Relaxed structures from a DFT study of an adatom of K on free-standing monolayer 2H-MoS2

They can include metastable forms and reference structures, such as a clean host or a free molecule. Learned potentials proposed many of the starting structures, and made any amorphous part.

A slab (KMo36S72, charge +1), relaxed in r2SCAN+rVV10:
109
Lattice="19.0338 0 0 -9.5169 16.4837 0 0 0 19" pbc="T T F"
S 0.001 1.831 6.637
S 3.176 1.832 6.629
S 6.346 1.833 6.623
S 9.518 1.832 6.62
S 12.69 1.833 6.622
S 15.86 1.833 6.629
S -1.588 4.577 6.625
S 1.589 4.577 6.624
S 4.761 4.577 6.622
S 7.932 4.578 6.619
S 11.103 4.579 6.619
S 14.274 4.578 6.622
S -3.174 7.325 6.62
S 0 7.324 6.62
S 3.174 7.325 6.619
S 6.346 7.325 6.619
S 9.517 7.325 6.619
S 12.688 7.325 6.62
S -4.76 10.073 6.621
S -1.587 10.073 6.619
S 1.587 10.073 6.619
S 4.76 10.073 6.62
S 7.933 10.072 6.622
S 11.102 10.072 6.623
S -6.347 12.819 6.626
S -3.174 12.821 6.622
S 0 12.821 6.619
S 3.174 12.822 6.62
S 6.347 12.82 6.625
S 9.518 12.817 6.629
S -7.931 15.567 6.638
S -4.759 15.57 6.626
S -1.586 15.569 6.621
S 1.587 15.569 6.62
S 4.76 15.57 6.625
S 7.932 15.568 6.637
Mo 0.001 0 8.192
Mo 3.179 0.004 8.188
Mo 6.347 0.001 8.18
Mo 9.518 0.001 8.177
Mo 12.688 0.001 8.179
Mo 15.856 0.004 8.186
Mo 4.763 2.749 8.183
Mo 7.933 2.748 8.177
Mo 11.102 2.748 8.177
Mo 14.272 2.75 8.183
Mo 1.594 2.751 8.186
Mo 17.442 2.751 8.187
Mo -3.175 5.496 8.179
Mo 0.001 5.495 8.179
Mo 3.176 5.496 8.178
Mo 6.347 5.494 8.177
Mo 9.517 5.494 8.176
Mo 12.687 5.495 8.177
Mo -4.76 8.241 8.176
Mo -1.587 8.241 8.176
Mo 1.587 8.241 8.175
Mo 4.76 8.241 8.175
Mo 7.931 8.239 8.177
Mo 11.102 8.239 8.177
Mo -3.173 10.988 8.177
Mo 0 10.989 8.175
Mo 3.173 10.989 8.176
Mo 6.345 10.986 8.179
Mo 9.517 10.984 8.183
Mo 12.689 10.986 8.18
Mo -4.758 13.736 8.181
Mo -1.586 13.737 8.177
Mo 1.587 13.737 8.176
Mo 4.759 13.736 8.179
Mo 7.931 13.729 8.187
Mo 11.103 13.728 8.188
S 0.001 1.845 9.74
S 3.181 1.836 9.742
S 6.352 1.833 9.736
S 9.518 1.832 9.733
S 12.684 1.833 9.735
S 15.854 1.837 9.742
S -1.589 4.587 9.736
S 1.591 4.587 9.736
S 4.764 4.583 9.735
S 7.933 4.579 9.733
S 11.102 4.579 9.733
S 14.271 4.583 9.735
S -3.173 7.328 9.733
S 0 7.328 9.732
S 3.174 7.329 9.732
S 6.346 7.325 9.732
S 9.517 7.323 9.733
S 12.688 7.325 9.733
S -4.757 10.07 9.733
S -1.586 10.073 9.732
S 1.586 10.073 9.731
S 4.757 10.071 9.732
S 7.929 10.066 9.735
S 11.104 10.066 9.736
S -6.339 12.813 9.738
S -3.17 12.819 9.734
S 0.001 12.82 9.732
S 3.171 12.819 9.733
S 6.34 12.813 9.737
S 9.517 12.811 9.742
S -7.92 15.561 9.741
S -4.749 15.567 9.738
S -1.583 15.568 9.734
S 1.584 15.568 9.733
S 4.751 15.567 9.736
S 7.92 15.561 9.741
K 0.001 0 12.381

A slab (KMo36S72, charge +1), relaxed in r2SCAN+rVV10:
109
Lattice="19.0338 0 0 -9.5169 16.4837 0 0 0 19" pbc="T T F"
S 0.003 1.833 6.63
S 3.174 1.834 6.619
S 6.345 1.833 6.612
S 9.517 1.833 6.612
S 12.689 1.834 6.619
S 15.86 1.833 6.63
S -1.586 4.577 6.622
S 1.589 4.578 6.619
S 4.76 4.579 6.613
S 7.931 4.579 6.611
S 11.102 4.579 6.614
S 14.273 4.579 6.619
S -3.173 7.324 6.615
S 0.001 7.324 6.615
S 3.174 7.325 6.613
S 6.345 7.325 6.611
S 9.517 7.325 6.611
S 12.688 7.325 6.613
S -4.759 10.072 6.612
S -1.586 10.072 6.611
S 1.588 10.072 6.612
S 4.76 10.072 6.613
S 7.931 10.072 6.613
S 11.102 10.072 6.613
S -6.346 12.821 6.615
S -3.173 12.821 6.611
S 0.002 12.821 6.611
S 3.176 12.821 6.614
S 6.347 12.819 6.619
S 9.516 12.818 6.619
S -7.932 15.568 6.622
S -4.76 15.57 6.615
S -1.586 15.569 6.611
S 1.589 15.57 6.614
S 4.761 15.569 6.622
S 7.932 15.565 6.629
Mo 3.175 0.002 8.175
Mo 6.346 0.001 8.169
Mo 9.517 0.001 8.169
Mo 12.688 0.001 8.175
Mo 4.762 2.749 8.172
Mo 7.931 2.748 8.168
Mo 11.1 2.749 8.172
Mo -1.585 2.752 8.182
Mo 1.596 2.752 8.18
Mo 14.267 2.752 8.18
Mo -3.174 5.495 8.176
Mo 0.003 5.495 8.176
Mo 3.176 5.496 8.172
Mo 6.346 5.495 8.168
Mo 9.516 5.495 8.168
Mo 12.686 5.497 8.172
Mo -4.76 8.242 8.169
Mo -1.586 8.241 8.17
Mo 1.588 8.242 8.169
Mo 4.76 8.241 8.169
Mo 7.931 8.24 8.169
Mo 11.102 8.241 8.169
Mo -6.345 10.987 8.169
Mo -3.172 10.989 8.167
Mo 0.001 10.989 8.167
Mo 3.173 10.988 8.169
Mo 6.345 10.985 8.172
Mo 9.517 10.985 8.172
Mo -7.93 13.733 8.175
Mo -4.758 13.736 8.169
Mo -1.586 13.737 8.167
Mo 1.587 13.737 8.169
Mo 4.76 13.734 8.175
Mo 7.931 13.726 8.18
Mo -9.512 16.481 8.182
Mo 6.342 16.481 8.181
S 0.011 1.837 9.733
S 3.184 1.833 9.731
S 6.349 1.832 9.726
S 9.514 1.832 9.725
S 12.679 1.833 9.731
S 15.853 1.837 9.733
S -1.586 4.587 9.734
S 1.594 4.587 9.732
S 4.764 4.581 9.727
S 7.931 4.579 9.725
S 11.098 4.581 9.727
S 14.268 4.587 9.732
S -3.174 7.331 9.727
S 0.002 7.331 9.727
S 3.175 7.329 9.726
S 6.346 7.325 9.725
S 9.516 7.325 9.725
S 12.687 7.329 9.726
S -4.758 10.073 9.724
S -1.586 10.075 9.723
S 1.586 10.074 9.724
S 4.758 10.07 9.726
S 7.931 10.067 9.727
S 11.105 10.069 9.726
S -6.341 12.817 9.727
S -3.171 12.82 9.723
S 0 12.82 9.723
S 3.17 12.817 9.727
S 6.342 12.81 9.731
S 9.521 12.81 9.731
S -7.923 15.563 9.733
S -4.753 15.567 9.726
S -1.586 15.567 9.724
S 1.582 15.567 9.726
S 4.752 15.564 9.733
S 7.931 15.557 9.734
K 17.45 0.915 12.389

A slab (KMo36S72, net moment 1 μB), relaxed in r2SCAN+rVV10:
109
Lattice="19.0338 0 0 -9.5169 16.4837 0 0 0 19" pbc="T T F"
S 0 1.834 6.711
S 3.178 1.833 6.701
S 6.348 1.832 6.7
S 9.517 1.833 6.697
S 12.687 1.832 6.7
S 15.857 1.834 6.702
S -1.59 4.579 6.698
S 1.59 4.58 6.698
S 4.761 4.579 6.698
S 7.932 4.578 6.696
S 11.103 4.578 6.697
S 14.272 4.58 6.699
S -3.174 7.326 6.695
S -0.001 7.327 6.695
S 3.173 7.326 6.694
S 6.347 7.324 6.696
S 9.517 7.325 6.696
S 12.687 7.324 6.697
S -4.759 10.072 6.696
S -1.588 10.073 6.694
S 1.587 10.073 6.693
S 4.758 10.073 6.695
S 7.931 10.07 6.7
S 11.103 10.07 6.7
S -6.345 12.816 6.701
S -3.172 12.82 6.698
S 0 12.822 6.695
S 3.172 12.82 6.697
S 6.345 12.817 6.7
S 9.516 12.815 6.703
S -7.928 15.566 6.712
S -4.755 15.569 6.701
S -1.585 15.568 6.697
S 1.586 15.568 6.697
S 4.756 15.57 6.7
S 7.929 15.566 6.712
Mo -1.587 8.243 8.248
Mo 1.587 8.242 8.248
Mo 4.759 8.241 8.249
Mo -3.172 10.987 8.25
Mo 0 10.989 8.248
Mo 3.172 10.988 8.249
Mo 1.585 13.736 8.25
Mo 0 0 8.262
Mo 3.184 0.006 8.257
Mo 6.349 0 8.253
Mo 9.517 0.001 8.251
Mo 12.685 0 8.253
Mo 15.851 0.006 8.257
Mo 4.764 2.75 8.256
Mo 7.933 2.749 8.252
Mo 11.101 2.749 8.252
Mo 14.271 2.75 8.257
Mo 1.598 2.754 8.255
Mo 17.437 2.754 8.256
Mo -3.175 5.498 8.252
Mo 0 5.496 8.25
Mo 3.175 5.498 8.25
Mo 6.348 5.495 8.251
Mo 9.517 5.494 8.251
Mo 12.686 5.495 8.252
Mo 7.931 8.238 8.251
Mo 11.102 8.238 8.252
Mo 14.274 8.241 8.25
Mo -6.343 10.984 8.253
Mo 6.342 10.985 8.253
Mo 9.517 10.983 8.257
Mo -4.757 13.735 8.254
Mo -1.585 13.736 8.25
Mo 4.757 13.735 8.253
Mo 7.93 13.723 8.257
Mo 11.103 13.723 8.258
S 3.181 1.836 9.812
S 6.352 1.832 9.807
S 9.517 1.832 9.806
S 12.682 1.832 9.807
S 15.855 1.836 9.812
S 0.001 1.853 9.801
S -1.591 4.587 9.805
S 1.591 4.588 9.804
S 4.762 4.585 9.806
S 7.932 4.579 9.806
S 11.102 4.579 9.806
S 14.271 4.585 9.807
S -3.172 7.329 9.804
S 0 7.33 9.802
S 3.172 7.329 9.803
S 6.345 7.325 9.804
S 9.516 7.324 9.806
S 12.688 7.325 9.805
S -4.756 10.071 9.805
S -1.586 10.073 9.803
S 1.586 10.073 9.802
S 4.755 10.071 9.804
S 7.927 10.065 9.807
S 11.106 10.066 9.808
S -6.34 12.811 9.807
S -3.169 12.818 9.804
S 0 12.82 9.803
S 3.169 12.818 9.804
S 6.339 12.812 9.807
S 9.516 12.811 9.813
S -7.913 15.557 9.803
S -4.749 15.567 9.808
S -1.583 15.566 9.806
S 1.584 15.566 9.805
S 4.749 15.567 9.807
S 7.913 15.557 9.803
K 0 0.002 12.307

A slab (KMo36S72, net moment 1 μB), relaxed in r2SCAN+rVV10:
109
Lattice="19.0338 0 0 -9.5169 16.4837 0 0 0 19" pbc="T T F"
S 0.004 1.834 6.704
S 3.179 1.831 6.697
S 6.347 1.833 6.695
S 9.515 1.831 6.696
S 12.685 1.832 6.698
S 15.858 1.836 6.706
S -1.586 4.581 6.7
S 1.59 4.584 6.697
S 4.76 4.58 6.694
S 7.932 4.578 6.694
S 11.101 4.581 6.696
S 14.27 4.582 6.699
S -3.173 7.327 6.698
S 0 7.327 6.697
S 3.175 7.327 6.695
S 6.346 7.326 6.694
S 9.515 7.325 6.694
S 12.688 7.326 6.695
S -4.759 10.072 6.696
S -1.585 10.072 6.696
S 1.587 10.074 6.696
S 4.757 10.072 6.696
S 7.931 10.069 6.696
S 11.104 10.072 6.695
S -6.344 12.818 6.698
S -3.171 12.821 6.696
S 0 12.82 6.696
S 3.173 12.819 6.698
S 6.344 12.816 6.697
S 9.517 12.814 6.697
S -7.927 15.567 6.7
S -4.758 15.567 6.697
S -1.585 15.567 6.696
S 1.586 15.569 6.698
S 4.756 15.566 6.702
S 7.933 15.562 6.706
Mo 6.346 0 8.25
Mo 4.764 2.75 8.25
Mo 7.931 2.748 8.249
Mo 6.346 5.495 8.248
Mo 9.515 5.495 8.249
Mo 4.76 8.241 8.249
Mo 7.931 8.239 8.249
Mo 11.102 8.241 8.25
Mo -3.172 10.989 8.25
Mo 3.177 0 8.253
Mo 9.516 0 8.251
Mo 12.686 0.002 8.254
Mo 11.099 2.749 8.252
Mo -1.584 2.755 8.254
Mo 1.6 2.754 8.252
Mo 14.262 2.754 8.254
Mo -3.175 5.497 8.254
Mo 0.002 5.498 8.253
Mo 3.178 5.498 8.25
Mo 12.685 5.498 8.252
Mo -4.76 8.242 8.251
Mo -1.586 8.243 8.251
Mo 1.588 8.242 8.25
Mo -6.345 10.986 8.25
Mo 0 10.989 8.25
Mo 3.172 10.987 8.251
Mo 6.344 10.984 8.251
Mo 9.518 10.983 8.251
Mo -4.757 13.736 8.251
Mo -1.586 13.736 8.25
Mo 1.586 13.736 8.252
Mo 4.759 13.731 8.254
Mo 7.931 13.72 8.253
Mo 11.104 13.732 8.253
Mo -9.509 16.481 8.253
Mo 6.339 16.48 8.254
S 0.016 1.841 9.798
S 3.184 1.833 9.804
S 6.348 1.833 9.803
S 9.513 1.832 9.804
S 12.679 1.833 9.807
S 15.848 1.842 9.797
S -1.585 4.586 9.808
S 1.594 4.587 9.804
S 4.763 4.581 9.804
S 7.931 4.579 9.803
S 11.099 4.582 9.805
S 14.267 4.586 9.806
S -3.173 7.33 9.805
S 0.001 7.33 9.805
S 3.176 7.327 9.804
S 6.346 7.325 9.803
S 9.515 7.325 9.804
S 12.687 7.328 9.805
S -4.759 10.073 9.804
S -1.586 10.073 9.804
S 1.586 10.074 9.804
S 4.756 10.07 9.804
S 7.931 10.067 9.804
S 11.105 10.07 9.804
S -6.341 12.816 9.804
S -3.171 12.82 9.804
S -0.001 12.82 9.804
S 3.171 12.817 9.805
S 6.343 12.81 9.807
S 9.519 12.809 9.805
S 7.933 15.549 9.797
S -7.923 15.564 9.807
S -4.755 15.567 9.804
S -1.586 15.567 9.804
S 1.583 15.568 9.806
S 4.752 15.564 9.807
K 17.447 0.907 12.306

A slab (KMo36S72, net moment 1 μB), relaxed in r2SCAN+rVV10:
109
Lattice="19.0338 0 0 -9.5169 16.4837 0 0 0 19" pbc="T T F"
S 0.002 1.835 6.711
S 3.179 1.834 6.702
S 6.349 1.832 6.701
S 9.518 1.833 6.698
S 12.687 1.833 6.7
S 15.857 1.834 6.701
S -1.59 4.58 6.699
S 1.591 4.58 6.699
S 4.762 4.579 6.7
S 7.931 4.578 6.698
S 11.103 4.578 6.697
S 14.273 4.581 6.699
S -3.173 7.327 6.695
S 0 7.327 6.696
S 3.173 7.326 6.695
S 6.347 7.323 6.697
S 9.517 7.324 6.698
S 12.687 7.325 6.697
S -4.759 10.073 6.696
S -1.587 10.074 6.694
S 1.587 10.073 6.693
S 4.759 10.072 6.695
S 7.93 10.069 6.7
S 11.103 10.069 6.7
S -6.346 12.816 6.7
S -3.172 12.821 6.697
S 0.001 12.822 6.694
S 3.173 12.821 6.696
S 6.346 12.816 6.699
S 9.518 12.814 6.702
S -7.927 15.566 6.712
S -4.755 15.57 6.701
S -1.585 15.568 6.696
S 1.586 15.568 6.695
S 4.757 15.571 6.699
S 7.93 15.567 6.711
Mo -1.587 8.243 8.249
Mo 1.587 8.243 8.249
Mo -3.172 10.988 8.25
Mo 0 10.989 8.248
Mo 3.172 10.988 8.249
Mo -1.584 13.736 8.25
Mo 1.586 13.737 8.249
Mo 0.001 0 8.261
Mo 3.185 0.007 8.257
Mo 6.35 0 8.254
Mo 9.518 0 8.251
Mo 12.686 0 8.252
Mo 15.851 0.006 8.256
Mo 4.764 2.749 8.258
Mo 7.934 2.749 8.253
Mo 11.102 2.749 8.253
Mo 1.599 2.754 8.256
Mo 14.272 2.75 8.256
Mo 17.437 2.754 8.256
Mo -3.175 5.499 8.252
Mo 0 5.496 8.251
Mo 3.175 5.498 8.252
Mo 6.348 5.494 8.253
Mo 9.517 5.493 8.253
Mo 12.687 5.495 8.252
Mo -4.759 8.242 8.25
Mo 4.759 8.241 8.25
Mo 7.931 8.238 8.253
Mo 11.102 8.238 8.253
Mo -6.343 10.984 8.253
Mo 6.342 10.984 8.252
Mo 9.516 10.982 8.257
Mo -4.758 13.735 8.253
Mo 4.758 13.736 8.251
Mo 7.931 13.723 8.256
Mo 11.104 13.722 8.257
S 3.181 1.836 9.813
S 6.353 1.831 9.808
S 9.518 1.832 9.806
S 12.684 1.831 9.806
S 15.855 1.836 9.811
S 0.002 1.852 9.801
S -1.591 4.588 9.806
S 1.591 4.587 9.806
S 4.763 4.585 9.808
S 7.932 4.579 9.808
S 11.103 4.579 9.807
S 14.272 4.585 9.807
S -3.172 7.33 9.804
S 0 7.33 9.802
S 3.172 7.33 9.804
S 6.345 7.325 9.806
S 9.517 7.324 9.807
S 12.688 7.325 9.806
S -4.755 10.072 9.805
S -1.585 10.074 9.803
S 1.586 10.074 9.802
S 4.756 10.072 9.804
S 7.927 10.066 9.807
S 11.106 10.066 9.807
S -6.34 12.811 9.808
S -3.169 12.818 9.804
S 0.001 12.82 9.803
S 3.17 12.819 9.802
S 6.34 12.812 9.806
S 9.517 12.811 9.812
S -7.913 15.557 9.802
S -4.748 15.567 9.808
S -1.582 15.566 9.806
S 1.585 15.566 9.805
S 4.75 15.568 9.806
S 7.914 15.558 9.802
K 0 0.004 12.307

A slab (KMo36S72, charge +1), relaxed in HSE06:
109
Lattice="18.902 0 0 -9.451 16.3696 0 0 0 19" pbc="T T F"
S 0 1.818 6.625
S 3.153 1.82 6.617
S 6.301 1.82 6.609
S 9.451 1.82 6.605
S 12.602 1.82 6.609
S 15.75 1.82 6.617
S -1.577 4.545 6.613
S 1.577 4.545 6.612
S 4.727 4.546 6.609
S 7.877 4.547 6.605
S 11.026 4.547 6.605
S 14.175 4.546 6.609
S -3.152 7.274 6.605
S 0 7.273 6.606
S 3.152 7.274 6.605
S 6.302 7.274 6.605
S 9.451 7.275 6.605
S 12.6 7.275 6.605
S -4.727 10.003 6.606
S -1.576 10.003 6.603
S 1.576 10.003 6.603
S 4.727 10.003 6.605
S 7.878 10.003 6.609
S 11.025 10.003 6.609
S -6.303 12.731 6.613
S -3.152 12.733 6.606
S 0 12.733 6.603
S 3.153 12.733 6.606
S 6.304 12.731 6.613
S 9.451 12.729 6.618
S -7.876 15.46 6.626
S -4.727 15.463 6.613
S -1.575 15.462 6.606
S 1.576 15.462 6.606
S 4.727 15.463 6.613
S 7.876 15.46 6.626
Mo 0 0 8.172
Mo 3.157 0.003 8.168
Mo 6.303 0.001 8.158
Mo 9.451 0.001 8.154
Mo 12.599 0.001 8.158
Mo 15.746 0.003 8.168
Mo 1.582 2.732 8.167
Mo 4.73 2.73 8.162
Mo 7.878 2.729 8.155
Mo 11.025 2.729 8.155
Mo 14.173 2.731 8.162
Mo 17.321 2.732 8.167
Mo -3.153 5.458 8.157
Mo 0 5.457 8.158
Mo 3.153 5.458 8.157
Mo 6.303 5.457 8.155
Mo 9.451 5.456 8.154
Mo 12.6 5.457 8.155
Mo -4.726 8.184 8.154
Mo -1.576 8.185 8.152
Mo 1.576 8.185 8.152
Mo 4.727 8.184 8.153
Mo 7.876 8.183 8.155
Mo 11.026 8.183 8.155
Mo -6.301 10.91 8.158
Mo -3.151 10.913 8.153
Mo 0 10.913 8.151
Mo 3.151 10.913 8.153
Mo 6.301 10.91 8.157
Mo 9.451 10.908 8.162
Mo -4.725 13.641 8.159
Mo -1.575 13.642 8.153
Mo 1.575 13.642 8.153
Mo 4.726 13.641 8.159
Mo 7.876 13.634 8.167
Mo 11.027 13.634 8.168
S 0 1.831 9.713
S 3.16 1.824 9.713
S 6.308 1.82 9.706
S 9.451 1.819 9.703
S 12.595 1.82 9.706
S 15.743 1.824 9.713
S 7.878 4.548 9.703
S 11.025 4.548 9.703
S -1.579 4.557 9.708
S 1.579 4.557 9.708
S 4.731 4.552 9.706
S 14.172 4.552 9.706
S -3.151 7.279 9.702
S 0 7.279 9.702
S 3.151 7.279 9.702
S 6.301 7.275 9.702
S 9.451 7.273 9.703
S 12.601 7.275 9.703
S -4.723 10.001 9.702
S -1.574 10.004 9.699
S 1.575 10.004 9.699
S 4.723 10.001 9.702
S 7.874 9.996 9.706
S 11.028 9.996 9.706
S -6.294 12.723 9.708
S -3.147 12.73 9.702
S 0 12.731 9.7
S 3.147 12.73 9.702
S 6.294 12.724 9.708
S 9.451 12.721 9.713
S -7.865 15.454 9.713
S -4.715 15.459 9.708
S -1.571 15.459 9.702
S 1.572 15.459 9.702
S 4.716 15.459 9.708
S 7.865 15.454 9.713
K 0.001 0 12.397

A slab (KMo36S72, charge +1), relaxed in HSE06:
109
Lattice="18.902 0 0 -9.451 16.3696 0 0 0 19" pbc="T T F"
S 0.003 1.82 6.611
S 3.151 1.821 6.6
S 6.301 1.82 6.594
S 9.451 1.82 6.594
S 12.601 1.821 6.601
S 15.749 1.82 6.611
S -1.575 4.546 6.603
S 1.578 4.546 6.601
S 4.726 4.548 6.595
S 7.876 4.548 6.592
S 11.026 4.547 6.595
S 14.174 4.546 6.601
S -3.151 7.273 6.596
S 0.001 7.273 6.596
S 3.152 7.275 6.594
S 6.301 7.275 6.593
S 9.45 7.275 6.593
S 12.6 7.274 6.594
S -4.726 10.003 6.592
S -1.575 10.002 6.592
S 1.577 10.003 6.592
S 4.727 10.003 6.594
S 7.876 10.003 6.595
S 11.025 10.003 6.594
S -6.303 12.732 6.595
S -3.151 12.732 6.592
S 0.002 12.732 6.592
S 3.153 12.732 6.596
S 6.303 12.73 6.601
S 9.449 12.73 6.601
S -7.877 15.461 6.603
S -4.727 15.462 6.595
S -1.575 15.461 6.592
S 1.577 15.462 6.596
S 4.727 15.461 6.603
S 7.876 15.457 6.611
Mo 3.152 0.001 8.148
Mo 6.302 0.001 8.142
Mo 9.45 0.001 8.142
Mo 12.6 0.001 8.149
Mo 4.729 2.73 8.145
Mo 7.876 2.729 8.142
Mo 11.023 2.73 8.146
Mo -3.152 5.458 8.149
Mo 0.002 5.458 8.149
Mo 3.154 5.458 8.145
Mo 6.302 5.457 8.142
Mo 9.45 5.457 8.142
Mo 12.598 5.458 8.146
Mo -4.727 8.185 8.142
Mo -1.575 8.185 8.142
Mo 1.576 8.185 8.142
Mo 4.727 8.184 8.142
Mo 7.876 8.183 8.142
Mo 11.025 8.184 8.142
Mo -6.301 10.912 8.142
Mo -3.15 10.913 8.14
Mo 0.001 10.913 8.14
Mo 3.151 10.912 8.142
Mo 6.301 10.909 8.146
Mo 9.451 10.909 8.146
Mo -7.876 13.639 8.148
Mo -4.725 13.641 8.142
Mo -1.575 13.642 8.139
Mo 1.576 13.641 8.142
Mo 4.726 13.639 8.149
Mo -1.575 2.733 8.155
Mo 1.583 2.733 8.154
Mo 14.169 2.733 8.155
Mo 7.876 13.632 8.155
Mo -9.447 16.367 8.155
Mo 6.297 16.367 8.155
S 0.009 1.823 9.699
S 3.161 1.82 9.696
S 6.304 1.819 9.691
S 9.447 1.819 9.691
S 12.591 1.82 9.697
S 15.744 1.823 9.699
S 4.731 4.55 9.692
S 7.876 4.548 9.69
S 11.021 4.55 9.693
S -1.575 4.556 9.698
S 1.582 4.556 9.696
S 14.17 4.556 9.697
S -3.152 7.28 9.692
S 0.001 7.28 9.692
S 3.153 7.278 9.691
S 6.301 7.275 9.69
S 9.45 7.275 9.69
S 12.599 7.279 9.691
S -4.724 10.004 9.689
S -1.575 10.005 9.688
S 1.575 10.004 9.689
S 4.724 10 9.691
S 7.876 9.998 9.692
S 11.028 10 9.691
S -6.297 12.728 9.691
S -3.149 12.731 9.688
S -0.001 12.731 9.688
S 3.147 12.728 9.692
S 6.297 12.722 9.697
S 9.455 12.722 9.697
S -7.868 15.455 9.698
S -4.72 15.459 9.691
S -1.575 15.459 9.688
S 1.57 15.459 9.692
S 4.718 15.456 9.698
S 7.876 15.451 9.699
K 17.328 0.909 12.408

A slab (KMo36S72, net moment 1 μB), relaxed in HSE06:
109
Lattice="18.902 0 0 -9.451 16.3696 0 0 0 19" pbc="T T F"
S 0 1.823 6.708
S 3.156 1.821 6.698
S 6.305 1.821 6.697
S 9.451 1.821 6.694
S 12.598 1.82 6.697
S 15.747 1.823 6.699
S -1.579 4.549 6.696
S 1.58 4.549 6.697
S 4.729 4.549 6.696
S 7.877 4.547 6.694
S 11.026 4.548 6.694
S 14.173 4.549 6.697
S -3.151 7.276 6.693
S 0 7.277 6.693
S 3.151 7.276 6.693
S 6.303 7.274 6.694
S 9.451 7.275 6.694
S 12.599 7.274 6.694
S -4.726 10.003 6.693
S -1.576 10.003 6.691
S 1.576 10.004 6.691
S 4.725 10.003 6.693
S 7.876 10 6.697
S 11.027 10 6.697
S -6.301 12.727 6.697
S -3.149 12.732 6.693
S 0 12.733 6.691
S 3.15 12.731 6.693
S 6.302 12.728 6.696
S 9.451 12.726 6.699
S -7.872 15.459 6.708
S -4.722 15.463 6.696
S -1.574 15.46 6.693
S 1.575 15.461 6.693
S 4.722 15.463 6.697
S 7.873 15.458 6.708
Mo 0 0 8.249
Mo 3.163 0.007 8.245
Mo 6.306 0 8.241
Mo 9.451 0.001 8.239
Mo 12.596 0 8.241
Mo 15.74 0.007 8.245
Mo 1.588 2.735 8.245
Mo 4.731 2.732 8.245
Mo 7.879 2.73 8.241
Mo 11.024 2.73 8.241
Mo 14.172 2.731 8.245
Mo 17.316 2.736 8.245
Mo -3.152 5.461 8.241
Mo 0 5.459 8.241
Mo 3.153 5.461 8.241
Mo 6.304 5.457 8.241
Mo 9.451 5.456 8.241
Mo 12.599 5.458 8.241
Mo -4.726 8.184 8.239
Mo -1.576 8.186 8.238
Mo 1.576 8.186 8.238
Mo 4.726 8.184 8.239
Mo 7.876 8.182 8.241
Mo 11.026 8.182 8.241
Mo -6.298 10.908 8.241
Mo -3.15 10.912 8.238
Mo 0 10.913 8.237
Mo 3.15 10.912 8.238
Mo 6.298 10.909 8.241
Mo 9.451 10.907 8.245
Mo -4.723 13.641 8.241
Mo -1.573 13.641 8.238
Mo 1.574 13.642 8.238
Mo 4.724 13.64 8.241
Mo 7.875 13.628 8.245
Mo 11.026 13.628 8.245
S 0 1.839 9.781
S 3.16 1.824 9.791
S 6.309 1.819 9.787
S 9.451 1.82 9.786
S 12.594 1.819 9.787
S 15.744 1.824 9.791
S 7.877 4.547 9.787
S 11.026 4.548 9.787
S -1.58 4.556 9.787
S 1.581 4.557 9.786
S 4.729 4.554 9.787
S 14.172 4.554 9.787
S -3.15 7.279 9.785
S 0 7.28 9.783
S 3.15 7.279 9.785
S 6.302 7.275 9.786
S 9.451 7.274 9.787
S 12.601 7.275 9.786
S -4.722 10.002 9.785
S -1.575 10.004 9.783
S 1.575 10.004 9.783
S 4.722 10.002 9.785
S 7.872 9.997 9.787
S 11.03 9.997 9.787
S -6.295 12.723 9.786
S -3.146 12.73 9.783
S 0 12.732 9.783
S 3.147 12.729 9.784
S 6.296 12.723 9.787
S 9.451 12.722 9.791
S 7.859 15.45 9.782
S -7.858 15.451 9.781
S -4.715 15.46 9.787
S -1.572 15.458 9.785
S 1.573 15.458 9.785
S 4.715 15.46 9.786
K 0.001 0.001 12.309
